Relaxed surfaces of Ba3Ta4O12 (Im-3m)

Miller indices refer to the conventional cell with roughly a = 8.1 Å. A slab's termination, or an adsorbate's site, needn't be the most stable one. Unless it was free, the lattice is the bulk crystal's, which may come from another functional.

A (100) slab (9 Ba, 36 O and 12 Ta atoms), relaxed in PBEsol with the first 19 atoms held:
57
Lattice="8.0589 0 0 0 8.0589 0 0 0 25.9046" pbc="T T F"
Ba 0 0 11.929
Ba 4.029 0 11.929
O 1.984 1.984 11.929
O 6.075 1.984 11.929
Ba 0 4.029 11.929
O 1.984 6.075 11.929
O 6.075 6.075 11.929
O 2.046 0 13.913
O 6.013 0 13.913
O 0 2.046 13.913
Ta 2.015 2.015 13.944
Ta 6.044 2.015 13.944
O 0 6.013 13.913
Ta 2.015 6.044 13.944
Ta 6.044 6.044 13.944
O 4.029 1.984 13.975
O 1.984 4.029 13.975
O 6.075 4.029 13.975
O 4.029 6.075 13.975
Ba 4.029 0 7.927
Ba 0 4.029 7.927
O 2.146 2.146 7.967
O 5.912 2.146 7.967
Ba 4.029 4.029 8.02
O 2.146 5.912 7.967
O 5.912 5.912 7.967
O 2.06 0 9.906
O 5.999 0 9.906
Ta 2.016 2.016 9.873
O 4.029 1.969 9.932
Ta 6.043 2.016 9.873
O 0 2.06 9.906
O 1.969 4.029 9.932
O 6.09 4.029 9.932
O 0 5.999 9.906
Ta 2.016 6.043 9.873
Ta 6.043 6.043 9.873
O 4.029 6.09 9.932
Ba 4.029 0 16.006
O 2.023 2.023 15.995
O 6.036 2.023 15.995
Ba 0 4.029 16.006
Ba 4.029 4.029 15.992
O 2.023 6.036 15.995
O 6.036 6.036 15.995
Ta 1.986 1.986 17.886
Ta 6.073 1.986 17.886
Ta 1.986 6.073 17.886
Ta 6.073 6.073 17.886
O 4.029 2.019 17.983
O 2.019 4.029 17.983
O 6.04 4.029 17.983
O 4.029 6.04 17.983
O 2.049 0 18.055
O 6.01 0 18.055
O 0 2.049 18.055
O 0 6.01 18.055

A (411) slab (18 Ba, 72 O and 24 Ta atoms), relaxed in PBEsol with the first 42 atoms held:
114
Lattice="11.397 0 0 -5.6985 12.0884 0 0 0 27.2554" pbc="T T F"
O -1.447 10.105 11.699
O 1.447 10.105 11.699
O -4.252 10.084 11.757
O 4.252 10.084 11.757
O 0 5.331 12.181
Ba 2.849 5.373 12.196
O 5.699 5.414 12.21
Ba 8.548 5.373 12.196
Ta 0 11.417 12.196
Ta 5.699 11.417 12.196
O 1.447 0.661 12.634
O 9.951 0.661 12.634
O 4.252 0.641 12.693
O 7.145 0.641 12.693
Ta 2.849 2.015 13.146
Ta 8.548 2.015 13.146
O -2.893 8.059 13.146
O 2.893 8.059 13.146
Ba 5.699 8.059 13.146
O -1.447 3.389 13.599
O 1.447 3.389 13.599
O 4.252 3.368 13.657
O 7.145 3.368 13.657
Ta 0 4.701 14.095
Ta 5.699 4.701 14.095
Ba -2.849 10.745 14.095
Ba 2.849 10.745 14.095
O 5.699 10.704 14.081
O 0 10.787 14.11
O 4.252 6.034 14.534
O 7.145 6.034 14.534
O -1.447 6.013 14.592
O 1.447 6.013 14.592
O 2.893 1.343 15.045
Ba 5.699 1.343 15.045
O 8.504 1.343 15.045
Ta -2.849 7.387 15.045
Ta 2.849 7.387 15.045
O 4.252 8.761 15.498
O 7.145 8.761 15.498
O -1.447 8.741 15.556
O 1.447 8.741 15.556
O 5.637 11.968 7.165
O -0.846 11.886 7.872
O 4.301 2.729 7.965
Ba 2.978 6.918 8.422
Ba -3.06 7.007 8.402
Ta 0.03 0.994 8.516
O 5.696 6.744 8.476
O 0.061 6.958 8.504
Ta 5.364 1.299 8.73
O 1.651 1.974 8.742
O 7.186 2.031 8.824
O 9.886 2.076 8.766
Ba -0.069 9.537 9.206
Ta 3.11 3.234 9.378
O -2.709 9.307 9.404
O 2.649 9.35 9.399
Ta 8.476 3.357 9.479
O -1.47 4.714 9.699
O 7.195 4.772 9.732
O 1.47 4.68 9.781
O 4.23 4.752 9.843
O -0.01 0.059 10.207
Ta 0.045 6.059 10.173
Ta 5.685 6.07 10.22
Ba -2.891 11.921 10.243
Ba 2.82 12.013 10.233
O 5.727 0.113 10.341
O -1.457 7.313 10.759
O 1.48 7.311 10.783
O 7.17 7.334 10.794
O 4.234 7.355 10.783
O 8.603 2.703 11.218
Ta -2.819 8.706 11.236
Ta 2.822 8.733 11.215
O 2.788 2.693 11.256
Ba 0.061 2.782 11.333
Ba 2.824 3.89 15.906
Ba 8.577 3.885 15.901
O -0.001 4.077 16.039
Ta 5.698 10.08 16.049
O 5.697 4.017 16.057
Ta 0.001 10.072 16.078
O -4.263 11.434 16.402
O 4.265 11.433 16.4
O -1.447 11.406 16.461
O 1.446 11.405 16.461
Ba -0.002 6.782 16.846
O -2.837 6.646 16.985
O 2.838 6.648 16.989
Ta 2.848 0.613 17.066
Ta 8.551 0.617 17.056
O 4.288 2.018 17.437
O 7.108 2.017 17.435
O 9.989 2.039 17.549
O 1.412 2.039 17.558
Ta 5.699 3.317 17.791
Ta 0.002 3.355 17.772
O -0.001 9.258 17.787
O 5.7 9.66 17.913
Ba -2.809 9.385 18.145
Ba 2.803 9.392 18.148
O -1.337 4.743 18.48
O 1.343 4.744 18.484
O 4.346 4.571 18.596
O 7.055 4.567 18.59
Ta 2.912 5.792 18.672
Ta 8.488 5.79 18.669
O -3.067 11.889 18.73
O 3.069 11.891 18.724
Ba 5.695 12.046 18.789
O -2.839 7.213 19.768
O 2.842 7.213 19.772

A (310) slab (12 Ba, 48 O and 16 Ta atoms), relaxed in PBEsol with the first 30 atoms held:
76
Lattice="8.0589 0 0 -4.0295 12.7423 0 0 0 25.9938" pbc="T T F"
O 0 8.939 11.095
O 1.984 4.489 11.703
O 6.075 4.489 11.703
O -1.984 10.841 11.664
O 1.984 10.841 11.664
O 0 0.039 12.311
Ta 2.015 0 12.33
Ta 6.044 0 12.33
Ba 0 6.371 12.33
Ba 4.029 6.371 12.33
O 0 12.703 12.35
O 1.984 1.902 12.997
O 6.075 1.902 12.997
O -1.984 8.253 12.958
O 1.984 8.253 12.958
O 0 3.803 13.566
Ta 2.015 3.823 13.605
O 4.029 3.842 13.644
Ta 6.044 3.823 13.605
Ba 0 10.194 13.605
O 2.046 5.744 14.212
O 6.013 5.744 14.212
O -1.984 12.135 14.252
O 1.984 12.135 14.252
Ba 0 1.274 14.879
Ba 4.029 1.274 14.879
Ta -2.015 7.645 14.879
Ta 2.015 7.645 14.879
O 4.029 7.606 14.898
O 0 7.685 14.859
O 2.114 12.682 7.776
O 2.108 3.796 8.221
Ba 3.988 7.768 8.635
O 3.988 1.509 8.654
Ta 5.959 1.496 8.684
O 0.132 1.639 8.691
O 6.064 3.495 8.729
Ta 2.052 1.972 8.856
O 2.198 9.592 9.239
O -2.193 9.661 9.228
Ba 0.04 11.459 9.557
Ba 3.982 11.58 9.614
O 4.055 5.187 9.742
Ta 2.039 4.914 9.793
O 0.027 5.03 9.824
Ta 6.077 5.031 9.877
O -2.01 6.994 10.285
O 2.019 0.664 10.38
O 6.062 0.729 10.423
O 2.053 6.959 10.36
Ta 2.007 8.917 11.018
Ta -2.022 8.976 11.011
O 4.037 8.811 11.072
Ba -0.01 2.546 11.229
O -1.944 9.569 15.44
O 1.976 9.571 15.359
O 2.025 3.201 15.549
O 6.075 3.234 15.557
O 0.023 11.451 16.079
Ta 2.044 11.338 16.226
O 4.047 11.427 16.187
Ta -1.993 11.444 16.292
Ba 3.906 5.269 16.443
O -2.137 7.156 16.736
O 2.122 7.227 16.736
O 2.066 0.631 16.828
O 6.082 0.526 16.879
Ta 6.057 2.344 17.237
Ta 1.938 2.615 17.347
O 4.147 2.523 17.371
O -0.028 2.506 17.469
Ba -0.009 8.771 17.466
Ba 4.078 8.988 17.457
O 1.974 10.441 17.85
O -1.942 10.547 17.904
O 2.261 4.111 18.278

A (211) slab (12 Ba, 48 O and 16 Ta atoms), relaxed in PBEsol with the first 23 atoms held:
76
Lattice="6.9792 0 0 0 11.397 0 0 0 29.0107" pbc="T T F"
O 2.326 1.447 12.81
O 2.326 9.951 12.81
O 2.362 4.252 12.86
O 2.362 7.145 12.86
O 4.689 0 13.645
Ta 1.163 2.849 13.67
Ba 4.653 2.849 13.67
O 4.617 5.699 13.695
Ta 1.163 8.548 13.67
Ba 4.653 8.548 13.67
O 6.943 1.447 14.48
O 0 4.252 14.531
O 0 7.145 14.531
O 6.943 9.951 14.48
Ta 5.816 0 15.315
O 2.326 2.893 15.315
Ba 2.326 5.699 15.315
Ta 5.816 5.699 15.315
O 2.326 8.504 15.315
O 4.653 4.252 16.1
O 4.653 7.145 16.1
O 4.689 1.447 16.15
O 4.689 9.951 16.15
O 1.581 -0.001 7.304
O 1.97 5.699 7.519
Ba 4.446 5.699 8.24
Ta 0.924 0 8.926
O 4.454 3.212 8.95
O 4.455 8.185 8.95
Ta 1.051 5.699 9.07
O 0.005 4.201 9.386
O 0.005 7.196 9.387
O 6.924 1.524 9.455
O 6.924 9.873 9.456
O 2.269 0 10.312
Ta 5.68 2.879 10.32
O 2.481 5.698 10.279
Ta 5.68 8.519 10.32
Ba 2.327 2.805 10.415
Ba 2.327 8.592 10.415
O 4.633 1.455 11.203
O 4.633 9.942 11.203
O 4.678 4.264 11.323
O 4.678 7.133 11.322
O 0.008 2.791 11.984
O 0.008 8.606 11.984
Ta 3.498 0 12.067
Ba 6.957 0 12.128
Ta 3.561 5.698 12.1
Ba 0.052 2.838 16.852
Ta 3.457 2.847 16.897
Ta 3.457 8.55 16.897
Ba 0.052 8.56 16.852
O 0.042 5.699 16.976
O 6.915 0 17.083
O 2.302 4.239 17.785
O 2.301 7.158 17.785
O 2.307 1.464 17.858
O 2.306 9.933 17.857
Ba 4.58 0 18.492
Ta 1.253 0 18.709
O 4.628 2.81 18.655
Ta 1.315 5.699 18.672
O 4.627 8.586 18.655
O 0.005 1.414 19.65
O 0.124 4.278 19.592
O 0.124 7.119 19.594
O 0.004 9.982 19.648
Ta 5.898 2.917 20.02
Ta 5.897 8.479 20.02
O 2.399 5.698 20.189
O 2.46 11.393 20.16
Ba 2.506 2.992 20.407
Ba 2.506 8.41 20.407
O 4.869 2.941 21.506
O 4.868 8.457 21.505
